Relaxed structures from a DFT study of Mo(NMe2)4 adsorbed on amorphous SiO2 with 2.1 OSiMe3 and 2.1 OH per nm²

They can include metastable forms and reference structures, such as a clean host or a free molecule. Learned potentials proposed many of the starting structures, and made any amorphous part.

A slab (C17H60MoN4O60Si32), relaxed in r2SCAN+rVV10 with the first 34 atoms held:
174
Lattice="12.0481 0 0 -0.1842 12.0409 0 0 0 38" pbc="T T F"
H 6.495 8.504 5
H 1.397 2.37 5.221
H 5.891 4.253 5.189
H 11.44 11.547 5.236
O 0.269 11.591 5.618
O 0.771 2.226 5.933
O 8.161 3.645 6.092
H 10.633 4.226 6.212
Si 6.606 3.958 6.436
Si 6.571 8.685 6.449
Si 0.771 0.764 6.654
O 7.192 10.182 6.744
H 2.94 4.14 6.884
Si 9.444 3.98 7.027
O 5.941 2.668 7.147
O 7.549 7.546 7.092
O 5.076 8.57 7.086
O 2.237 0.405 7.21
O 6.488 5.182 7.481
O 9.145 0.083 7.704
O 11.695 0.874 7.784
O 9.067 5.368 7.81
O 3.884 10.753 7.875
O 9.703 2.679 7.951
Si 7.654 6.183 7.968
Si 7.948 10.878 8
Si 3.326 0.06 8.346
Si 10.2 1.178 8.301
Si 4.285 9.267 8.312
O 8.806 9.659 8.647
O 2.967 8.441 8.835
O 6.863 11.426 9.101
O 5.329 9.28 9.562
O 2.308 11.819 9.685
Si 3.007 4.299 8.333
O 2.994 5.894 8.468
O 4.471 1.165 8.662
Si 5.362 2.518 8.667
O 4.381 3.749 8.986
O 1.801 3.598 9.162
O 7.322 6.446 9.527
Si 2.844 7.023 9.585
O 6.532 2.621 9.802
O 10.343 1.097 9.906
Si 9.212 9.479 10.208
O 1.413 6.792 10.316
O 10.689 10.038 10.456
O 11.739 3.265 10.576
O 4.144 7.023 10.573
Si 1.307 3.321 10.684
O 9.02 7.971 10.72
Si 7.107 11.474 10.7
O 9.043 3.163 10.797
Si 10.459 2.352 10.939
Si 4.971 8.393 10.909
Si 7.604 2.43 11.007
Si 7.676 7.086 10.963
Si 2.025 0.301 11.139
O 7.934 0.851 11.067
O 8.191 10.359 11.104
O 1.983 1.932 11.221
O 0.343 11.825 11.381
O 6.416 7.987 11.505
O 1.712 4.577 11.658
O 5.86 11.25 11.705
Si 1.183 6.12 11.787
O 3.96 9.244 11.839
Si 11.427 10.606 11.777
O 7.984 6.009 12.108
O 0.247 9.34 12.28
O 2.799 11.646 12.254
O 10.729 1.813 12.429
O 11.733 6.119 12.415
O 7.096 2.755 12.515
O 1.958 7.194 12.749
O 10.345 11.227 12.84
Si 3.367 10.28 12.931
Si 1.147 8.497 13.335
Si 5.96 11.202 13.35
H 7.976 10.235 13.36
Si 10.302 0.684 13.497
Si 8.325 6.205 13.699
Si 7.35 1.812 13.832
O 9.717 7.046 13.818
O 6.215 0.67 13.885
O 8.749 0.996 13.855
Si 11.256 6.582 13.927
O 2.251 9.55 13.851
O 7.146 10.212 13.853
O 4.574 10.635 13.933
H 4.272 2.99 13.982
H 4.941 4.622 14.142
H 6.974 7.928 14.242
O 8.627 4.794 14.381
O 0.094 7.891 14.398
O 7.133 7.001 14.458
C 4.528 3.775 14.699
H 7.972 4.161 14.717
O 11.178 0.782 14.832
O 11.536 5.42 14.984
O 7.147 2.726 15.144
H 3.596 4.111 15.161
H 4.374 7.711 15.358
H 10.714 9.716 15.422
H 2.816 6.943 15.694
H 9.139 10.46 15.736
Si 5.737 3.165 15.975
C 3.783 7.22 16.145
C 10.166 10.37 16.104
H 1.283 11.391 16.096
H 4.791 0.884 16.203
H 0.554 2.953 16.177
H 3.514 9.866 16.16
Si 11.148 0.001 16.307
H 4.296 6.302 16.432
H 6.702 5.348 16.536
H 1.814 4.122 16.589
Si 11.627 5.166 16.623
H 1.943 9.157 16.558
H 9.518 3.862 16.731
C 0.805 3.784 16.841
C 5.096 1.678 16.888
C 2.959 9.332 16.942
C 0.685 11.907 16.851
H 1.311 0.852 17.01
H 9.142 1.218 17.086
C 6.315 4.502 17.112
H 9.251 5.557 17.114
H 7.645 8.071 17.149
H 10.113 9.867 17.074
H 11.54 7.563 17.241
C 9.938 4.719 17.256
H 1.167 7 17.255
N 3.595 8.076 17.303
C 10.137 1.016 17.494
H 4.226 1.951 17.491
C 0.139 6.718 17.492
H 6.735 10.351 17.522
H 5.853 1.272 17.564
H 10.608 1.974 17.715
H 7.123 4.135 17.75
H 5.525 4.888 17.761
H 2.884 9.978 17.817
H 0.771 11.344 17.783
H 0.826 3.412 17.868
C 7.455 7.879 18.216
H 9.971 4.491 18.326
H 7.27 6.812 18.345
H 10.007 0.48 18.438
H 0.08 6.568 18.574
C 6.553 10.074 18.572
H 2.703 5.623 18.733
N 6.329 8.645 18.724
H 8.375 8.133 18.765
H 5.685 10.632 18.93
Mo 4.544 7.92 18.983
H 3.715 4.206 19.076
H 7.43 10.398 19.151
C 3.41 5.197 19.449
H 1.708 8.65 19.494
N 4.559 6.074 19.598
H 5.921 4.589 20.226
N 3.612 8.992 20.304
H 2.885 5.033 20.402
C 2.164 9.069 20.393
H 1.831 10.112 20.492
C 5.507 5.551 20.563
H 6.338 6.249 20.688
H 1.776 8.521 21.265
H 5.333 9.407 21.424
H 5.045 5.38 21.547
C 4.249 9.491 21.511
H 4.001 10.549 21.675
H 3.927 8.94 22.408

A slab (C17H60MoN4O60Si32), relaxed in r2SCAN+rVV10 with the first 34 atoms held:
174
Lattice="12.0481 0 0 -0.1842 12.0409 0 0 0 38" pbc="T T F"
H 6.495 8.504 5
H 1.397 2.37 5.221
H 5.891 4.253 5.189
H 11.44 11.547 5.236
O 0.269 11.591 5.618
O 0.771 2.226 5.933
O 8.161 3.645 6.092
H 10.633 4.226 6.212
Si 6.606 3.958 6.436
Si 6.571 8.685 6.449
Si 0.771 0.764 6.654
O 7.192 10.182 6.744
H 2.94 4.14 6.884
Si 9.444 3.98 7.027
O 5.941 2.668 7.147
O 7.549 7.546 7.092
O 5.076 8.57 7.086
O 2.237 0.405 7.21
O 6.488 5.182 7.481
O 9.145 0.083 7.704
O 11.695 0.874 7.784
O 9.067 5.368 7.81
O 3.884 10.753 7.875
O 9.703 2.679 7.951
Si 7.654 6.183 7.968
Si 7.948 10.878 8
Si 3.326 0.06 8.346
Si 10.2 1.178 8.301
Si 4.285 9.267 8.312
O 8.806 9.659 8.647
O 2.967 8.441 8.835
O 6.863 11.426 9.101
O 5.329 9.28 9.562
O 2.308 11.819 9.685
Si 3.007 4.298 8.333
O 2.996 5.894 8.467
O 4.471 1.164 8.661
Si 5.362 2.517 8.666
O 4.38 3.748 8.987
O 1.8 3.599 9.162
O 7.324 6.445 9.528
Si 2.845 7.022 9.583
O 6.535 2.621 9.797
O 10.344 1.099 9.907
Si 9.211 9.479 10.208
O 1.413 6.791 10.312
O 10.688 10.041 10.457
O 11.739 3.266 10.58
O 4.144 7.022 10.572
Si 1.308 3.322 10.684
O 9.021 7.971 10.72
Si 7.105 11.475 10.7
O 9.043 3.163 10.799
Si 10.46 2.353 10.941
Si 4.971 8.393 10.909
Si 7.604 2.431 11.004
Si 7.677 7.086 10.964
Si 2.025 0.301 11.139
O 7.935 0.851 11.067
O 8.187 10.357 11.104
O 1.982 1.932 11.22
O 0.344 11.823 11.387
O 6.416 7.986 11.505
O 1.714 4.579 11.657
O 5.857 11.254 11.702
Si 1.184 6.122 11.784
O 3.961 9.243 11.84
Si 11.42 10.609 11.781
O 7.986 6.01 12.111
O 0.231 9.34 12.293
O 2.801 11.647 12.252
O 10.729 1.816 12.433
O 11.734 6.121 12.411
O 7.087 2.759 12.507
O 1.957 7.2 12.744
O 10.333 11.234 12.835
Si 3.366 10.281 12.93
Si 1.144 8.498 13.337
H 7.969 10.235 13.342
Si 5.956 11.207 13.348
Si 10.291 0.689 13.499
Si 8.331 6.208 13.701
Si 7.337 1.822 13.829
O 9.723 7.048 13.818
O 2.248 9.553 13.849
O 7.146 10.221 13.848
O 6.206 0.676 13.882
O 8.739 1.013 13.856
H 4.34 3.277 13.86
Si 11.26 6.579 13.926
O 4.573 10.636 13.933
H 5.099 4.854 14.128
H 6.979 7.931 14.247
O 8.634 4.798 14.387
O 0.101 7.883 14.404
O 7.142 7.005 14.463
C 4.612 4.01 14.625
H 7.978 4.159 14.708
O 11.158 0.769 14.842
O 11.539 5.409 14.974
O 7.124 2.743 15.134
H 3.683 4.383 15.064
H 4.454 7.886 15.354
H 10.665 9.709 15.409
H 2.941 7.023 15.667
H 9.076 10.439 15.68
Si 5.718 3.264 15.923
H 4.587 1.062 16.019
C 3.889 7.345 16.128
C 10.093 10.355 16.078
H 0.477 2.89 16.156
H 3.523 9.975 16.192
H 1.205 11.399 16.195
Si 10.877 12.028 16.316
H 4.454 6.452 16.398
H 1.802 4.01 16.481
Si 11.662 5.148 16.609
H 6.83 5.34 16.59
H 1.974 9.207 16.562
C 4.915 1.805 16.749
C 0.794 3.721 16.791
H 9.513 3.918 16.767
C 0.57 11.883 16.941
H 9.025 1.215 16.999
C 2.979 9.409 16.959
H 10.014 9.845 17.043
C 6.355 4.514 17.126
H 1.185 0.821 17.161
H 9.314 5.62 17.163
H 1.265 6.951 17.173
H 7.66 8.153 17.228
H 4.036 2.13 17.312
C 9.976 4.758 17.285
H 11.65 7.537 17.255
N 3.651 8.166 17.302
H 5.596 1.315 17.449
C 9.998 1.005 17.455
C 0.248 6.679 17.463
H 10.465 1.959 17.702
H 6.775 10.435 17.67
H 0.852 3.367 17.824
H 7.107 4.065 17.781
H 5.574 4.946 17.757
H 2.874 10.035 17.846
H 0.613 11.282 17.852
C 7.463 7.932 18.288
H 9.817 0.467 18.39
H 10.026 4.525 18.352
H 7.267 6.864 18.385
H 0.245 6.519 18.545
H 2.764 5.627 18.605
C 6.582 10.125 18.709
H 8.382 8.161 18.848
N 6.342 8.695 18.813
H 3.77 4.222 19.008
Mo 4.551 7.962 19.002
H 5.717 10.68 19.079
H 7.458 10.421 19.306
C 3.433 5.211 19.36
H 1.694 8.635 19.454
N 4.564 6.099 19.57
H 5.918 4.621 20.232
H 2.858 5.042 20.283
N 3.571 8.991 20.321
C 2.12 9.046 20.372
H 1.768 10.083 20.478
C 5.478 5.572 20.567
H 6.293 6.278 20.739
H 1.717 8.478 21.224
H 4.976 5.379 21.527
H 5.255 9.412 21.493
C 4.168 9.479 21.553
H 3.9 10.532 21.726
H 3.831 8.91 22.432

A slab (C17H60MoN4O60Si32), relaxed in r2SCAN+rVV10 with the first 34 atoms held:
174
Lattice="12.0481 0 0 -0.1842 12.0409 0 0 0 38" pbc="T T F"
H 6.495 8.504 5
H 1.397 2.37 5.221
H 5.891 4.253 5.189
H 11.44 11.547 5.236
O 0.269 11.591 5.618
O 0.771 2.226 5.933
O 8.161 3.645 6.092
H 10.633 4.226 6.212
Si 6.606 3.958 6.436
Si 6.571 8.685 6.449
Si 0.771 0.764 6.654
O 7.192 10.182 6.744
H 2.94 4.14 6.884
Si 9.444 3.98 7.027
O 5.941 2.668 7.147
O 7.549 7.546 7.092
O 5.076 8.57 7.086
O 2.237 0.405 7.21
O 6.488 5.182 7.481
O 9.145 0.083 7.704
O 11.695 0.874 7.784
O 9.067 5.368 7.81
O 3.884 10.753 7.875
O 9.703 2.679 7.951
Si 7.654 6.183 7.968
Si 7.948 10.878 8
Si 3.326 0.06 8.346
Si 10.2 1.178 8.301
Si 4.285 9.267 8.312
O 8.806 9.659 8.647
O 2.967 8.441 8.835
O 6.863 11.426 9.101
O 5.329 9.28 9.562
O 2.308 11.819 9.685
Si 3.007 4.299 8.333
O 2.993 5.894 8.469
O 4.471 1.165 8.661
Si 5.362 2.518 8.667
O 4.381 3.749 8.986
O 1.801 3.597 9.161
O 7.323 6.446 9.528
Si 2.844 7.023 9.585
O 6.532 2.622 9.803
O 10.343 1.098 9.906
Si 9.213 9.479 10.208
O 1.413 6.791 10.317
O 10.69 10.038 10.456
O 11.739 3.265 10.577
O 4.144 7.022 10.572
Si 1.308 3.32 10.684
O 9.021 7.971 10.72
Si 7.107 11.475 10.7
O 9.043 3.164 10.797
Si 10.46 2.352 10.939
Si 4.971 8.393 10.909
Si 7.604 2.431 11.007
Si 7.677 7.086 10.963
Si 2.026 0.3 11.139
O 7.935 0.851 11.066
O 8.191 10.359 11.104
O 1.983 1.931 11.22
O 0.344 11.823 11.383
O 6.417 7.987 11.505
O 1.714 4.576 11.657
O 5.861 11.251 11.705
Si 1.185 6.119 11.788
O 3.961 9.243 11.839
Si 11.428 10.604 11.778
O 7.986 6.011 12.11
O 0.247 9.338 12.281
O 2.801 11.647 12.254
O 10.73 1.813 12.429
O 11.736 6.116 12.419
O 7.098 2.755 12.516
O 1.96 7.194 12.749
O 10.346 11.226 12.84
Si 3.368 10.28 12.931
Si 1.149 8.496 13.336
Si 5.961 11.202 13.35
H 7.979 10.24 13.362
Si 10.303 0.683 13.497
Si 8.327 6.209 13.701
Si 7.352 1.811 13.833
O 9.722 7.045 13.821
O 6.216 0.671 13.885
O 8.75 0.993 13.854
Si 11.26 6.58 13.931
O 2.252 9.551 13.851
O 7.148 10.214 13.852
O 4.576 10.634 13.933
H 4.277 2.986 13.99
H 4.934 4.622 14.157
H 6.98 7.938 14.242
O 8.624 4.799 14.387
O 0.099 7.888 14.4
O 7.138 7.011 14.459
C 4.529 3.769 14.71
H 7.967 4.164 14.716
O 11.179 0.78 14.831
O 11.54 5.418 14.989
O 7.151 2.724 15.146
H 3.595 4.095 15.176
H 4.385 7.668 15.364
H 10.719 9.712 15.412
H 2.814 6.929 15.711
H 9.145 10.455 15.735
Si 5.743 3.159 15.981
C 10.174 10.364 16.098
H 1.291 11.383 16.083
H 4.791 0.881 16.209
H 0.565 2.954 16.182
C 3.787 7.194 16.157
H 3.541 9.846 16.153
Si 10.973 12.035 16.304
H 6.706 5.343 16.541
H 4.285 6.27 16.452
H 1.82 4.124 16.601
Si 11.632 5.165 16.628
H 1.968 9.149 16.561
H 9.526 3.857 16.738
C 0.811 3.784 16.848
C 0.696 11.897 16.841
C 5.105 1.671 16.894
C 2.986 9.321 16.94
H 1.324 0.841 17.003
H 9.151 1.199 17.099
C 6.324 4.495 17.118
H 9.256 5.553 17.119
H 7.675 8.051 17.143
H 10.125 9.857 17.066
H 11.545 7.562 17.244
C 9.945 4.716 17.263
H 1.172 6.999 17.264
N 3.614 8.063 17.309
C 10.15 1.005 17.498
H 4.241 1.946 17.506
C 0.143 6.717 17.497
H 6.768 10.336 17.506
H 5.867 1.26 17.562
H 10.618 1.967 17.713
H 7.137 4.128 17.75
H 5.538 4.879 17.772
H 2.917 9.973 17.811
H 0.784 11.33 17.771
H 0.83 3.411 17.875
C 7.485 7.866 18.211
H 9.977 4.489 18.332
H 7.3 6.8 18.346
H 10.032 0.47 18.444
H 0.08 6.568 18.58
C 6.586 10.063 18.558
N 6.36 8.635 18.715
H 2.718 5.63 18.756
H 8.406 8.123 18.758
H 5.719 10.624 18.913
Mo 4.574 7.917 18.984
H 3.726 4.21 19.093
H 7.465 10.389 19.135
C 3.427 5.202 19.467
H 1.743 8.66 19.503
N 4.581 6.074 19.609
H 5.936 4.582 20.234
N 3.652 9.002 20.302
H 2.909 5.04 20.424
C 2.205 9.082 20.398
H 1.875 10.127 20.492
C 5.532 5.549 20.57
H 6.369 6.241 20.685
H 1.819 8.54 21.274
H 5.38 9.419 21.411
C 4.296 9.504 21.504
H 5.076 5.386 21.557
H 4.049 10.564 21.665
H 3.979 8.957 22.404
